Relaxed surfaces of Mn4PdPt3 (I4/mmm)

Miller indices refer to the conventional cell with roughly a = 5.8 Å, c = 7.4 Å. A slab's termination, or an adsorbate's site, needn't be the most stable one. Unless it was free, the lattice is the bulk crystal's, which may come from another functional.

A (101) slab (12 Mn, 3 Pd and 9 Pt atoms), relaxed in r2SCAN+rVV10 with the first 8 atoms held:
24
Lattice="5.3999 0 0 2.4498 4.8122 0 0 0 25.4286" pbc="T T F"
Pt 1.975 1.211 11.599
Mn 4.675 1.211 11.599
Mn 3.2 3.617 11.599
Pd 5.9 3.617 11.599
Pt 3.45 2.115 13.829
Mn 6.15 2.115 13.829
Mn 4.675 4.521 13.829
Pt 7.375 4.521 13.829
Mn 5.576 1.765 7.091
Mn 4.103 4.169 7.091
Pd 2.86 1.753 7.153
Pt 6.78 4.157 7.201
Mn 3.195 0.311 9.342
Mn 1.726 2.706 9.342
Pt 0.51 0.313 9.375
Pt 4.428 2.715 9.368
Pd 0.991 0.608 16.071
Mn 3.702 0.617 16.075
Mn 2.229 3.019 16.075
Pt 4.917 3.015 16.062
Pt 2.591 1.588 18.231
Pt 6.525 4 18.219
Mn 5.274 1.58 18.37
Mn 3.8 3.983 18.37

A (110) slab (12 Mn, 3 Pd and 9 Pt atoms, net moment 0.1 μB), relaxed in r2SCAN+rVV10 with the first 8 atoms held:
24
Lattice="5.3999 0 0 -0.5003 5.3767 0 0 0 24.2582" pbc="T T F"
Pd 0 0 11.131
Mn 2.7 0 11.131
Mn -0.25 2.688 11.131
Pt 2.45 2.688 11.131
Mn 1.225 1.344 13.127
Pt 3.925 1.344 13.127
Pt 0.975 4.032 13.127
Mn 3.675 4.032 13.127
Mn 2.7 0 7.085
Mn -0.25 2.688 7.085
Pt 0 0 7.239
Pd 2.45 2.688 7.177
Mn 1.226 1.345 9.122
Pt 3.913 1.355 9.127
Pt 0.987 4.021 9.127
Mn 3.674 4.031 9.122
Pt 0 0 15.122
Mn 2.7 0 15.141
Mn -0.25 2.688 15.141
Pd 2.45 2.688 15.128
Pt 3.921 1.348 17.026
Pt 0.978 4.029 17.026
Mn 1.227 1.347 17.227
Mn 3.672 4.03 17.227

A (213) slab (28 Mn, 7 Pd and 21 Pt atoms, net moment 1.3 μB), relaxed in r2SCAN+rVV10 with the first 24 atoms held:
56
Lattice="5.3999 0 0 -2.4498 12.2719 0 0 0 27.3952" pbc="T T F"
Pt 1.975 3.419 11.512
Mn 4.675 3.419 11.512
Mn 0.751 9.555 11.512
Pt 3.45 9.555 11.512
Mn 0.751 5.661 12.386
Pd 3.45 5.661 12.386
Pt -0.474 11.797 12.386
Mn 2.226 11.797 12.386
Mn 0.751 1.767 13.26
Pt 3.45 1.767 13.26
Pt -0.474 7.903 13.26
Mn 2.226 7.903 13.26
Pt -0.474 4.008 14.135
Mn 2.226 4.008 14.135
Mn -1.699 10.144 14.135
Pd 1.001 10.144 14.135
Mn 2.226 0.114 15.009
Pt 4.926 0.114 15.009
Pt 1.001 6.25 15.009
Mn 3.701 6.25 15.009
Pd 1.001 2.356 15.883
Mn 3.701 2.356 15.883
Mn -0.224 8.492 15.883
Pt 2.476 8.492 15.883
Mn 1.507 10.726 7.22
Pt -1.198 10.731 7.376
Mn 0.129 0.733 7.963
Pt 2.821 0.681 8.135
Mn 1.633 2.936 8.833
Mn 3.126 8.889 8.857
Pd 0.434 8.958 8.911
Pt 4.309 2.891 8.983
Mn 3.135 5.153 9.679
Pt 0.413 5.092 9.844
Mn -0.702 11.204 9.789
Pt 2.013 11.209 9.769
Pd 0.52 1.182 10.624
Mn 3.207 1.194 10.644
Mn -0.77 7.313 10.605
Pt 1.928 7.307 10.615
Pt -1.47 10.735 16.748
Mn -0.181 4.616 16.78
Pt 2.518 4.613 16.775
Mn 1.249 10.73 16.772
Pt 2.43 0.697 17.629
Mn 5.148 0.692 17.614
Pd 4.017 6.823 17.61
Mn 1.305 6.794 17.689
Pt 4.019 2.942 18.41
Pt 0.121 9.051 18.415
Mn 1.316 3.073 18.549
Mn 2.79 9.025 18.535
Pd 1.583 11.262 19.34
Mn -1.117 11.234 19.406
Pt 0.221 1.24 20.017
Mn 2.911 1.282 20.163

A (112) slab (16 Mn, 4 Pd and 12 Pt atoms, net moment 1.5 μB), relaxed in r2SCAN+rVV10:
32
Lattice="5.3999 0 0 0 7.9826 0 0 0 25.0333" pbc="T T F"
Mn 4.018 6.022 7.211
Pt 1.307 6.005 7.37
Mn 0.187 0.112 8.416
Mn 0.195 3.911 8.434
Pd 2.902 3.961 8.49
Pt 2.886 0.014 8.577
Mn 1.681 2.003 9.794
Pt 4.375 1.996 9.81
Mn 1.752 5.968 9.847
Pt 4.472 5.974 9.823
Pt 0.495 3.977 11.175
Mn 3.195 3.99 11.16
Pd 0.501 7.981 11.163
Mn 3.203 7.971 11.179
Pt 1.98 1.988 12.502
Mn 4.675 1.987 12.502
Pt 1.971 5.979 12.531
Mn 4.676 5.979 12.531
Mn 0.748 3.98 13.854
Pd 3.45 3.989 13.871
Mn 0.756 7.981 13.873
Pt 3.456 7.968 13.858
Mn 2.199 1.976 15.187
Pt 4.879 1.983 15.21
Mn 2.27 5.995 15.239
Pt 4.976 5.987 15.223
Pt 1.065 4.005 16.456
Pd 1.049 7.953 16.543
Mn 3.764 4.104 16.617
Mn 3.756 7.902 16.6
Pt 2.644 2.013 17.663
Mn 5.332 2.031 17.822
